Relaxed crystal structures

Mg2FePdGe2 (P4/nmm), relaxed in r2SCAN:
{"group": "P4/nmm", "origin": 2, "cell": {"a": 3.979, "c": 12.912}, "sites": [["Fe", "2a", 0.75, 0.25, 0], ["Pd", "2b", 0.75, 0.25, 0.5], ["Ge", "2c", 0.25, 0.25, 0.1236], ["Ge", "2c", 0.25, 0.25, 0.6263], ["Mg", "2c", 0.25, 0.25, 0.3366], ["Mg", "2c", 0.25, 0.25, 0.8368]]}

Mg3TiPd2 (Fd-3m), relaxed in r2SCAN:
{"group": "Fd-3m", "origin": 2, "cell": {"a": 12.012}, "sites": [["Mg", "48f", 0.3181, 0.125, 0.125], ["Ti", "16d", 0.5, 0.5, 0.5], ["Pd", "32e", 0.2875, 0.2875, 0.2875]]}

Li2Fe3Pd3Ga8 (Pm-3m), relaxed in r2SCAN:
{"group": "Pm-3m", "cell": {"a": 6.027}, "sites": [["Li", "1a", 0, 0, 0], ["Li", "1b", 0.5, 0.5, 0.5], ["Fe", "3d", 0.5, 0, 0], ["Pd", "3c", 0, 0.5, 0.5], ["Ga", "8g", 0.2389, 0.2389, 0.2389]]}

Li2Fe3Pd3Al8 (Pm-3m), relaxed in PBEsol:
{"group": "Pm-3m", "cell": {"a": 5.916}, "sites": [["Li", "1a", 0, 0, 0], ["Li", "1b", 0.5, 0.5, 0.5], ["Fe", "3d", 0.5, 0, 0], ["Pd", "3c", 0, 0.5, 0.5], ["Al", "8g", 0.2391, 0.2391, 0.2391]]}

LiFe3PdAl5 (R3m), relaxed in PBEsol:
{"group": "R3m", "cell": {"a": 4.119, "c": 25.29}, "sites": [["Li", "3a", 0, 0, 0], ["Fe", "3a", 0, 0, 0.2022], ["Pd", "3a", 0, 0, 0.4005], ["Fe", "3a", 0, 0, 0.5993], ["Fe", "3a", 0, 0, 0.7998], ["Al", "3a", 0, 0, 0.1074], ["Al", "3a", 0, 0, 0.2966], ["Al", "3a", 0, 0, 0.5027], ["Al", "3a", 0, 0, 0.6986], ["Al", "3a", 0, 0, 0.8968]]}

CrPdAl3 (P3m1), relaxed in r2SCAN:
{"group": "P3m1", "cell": {"a": 4.272, "c": 5.209}, "sites": [["Al", "1a", 0, 0, 0], ["Pd", "1b", "1/3", "2/3", 0.1272], ["Al", "1b", "1/3", "2/3", 0.6181], ["Cr", "1c", "2/3", "1/3", 0.8389], ["Al", "1c", "2/3", "1/3", 0.341]]}

LiFe3PdGa3Al2 (P4/nmm), relaxed in PBEsol:
{"group": "P4/nmm", "origin": 2, "cell": {"a": 4.059, "c": 15.149}, "sites": [["Fe", "2c", 0.25, 0.25, 0.0003], ["Fe", "2c", 0.25, 0.25, 0.1882], ["Fe", "2c", 0.25, 0.25, 0.8134], ["Pd", "2c", 0.25, 0.25, 0.3881], ["Li", "2c", 0.25, 0.25, 0.6132], ["Al", "4f", 0.75, 0.25, 0.093], ["Ga", "4f", 0.75, 0.25, 0.2758], ["Ga", "2b", 0.75, 0.25, 0.5]]}
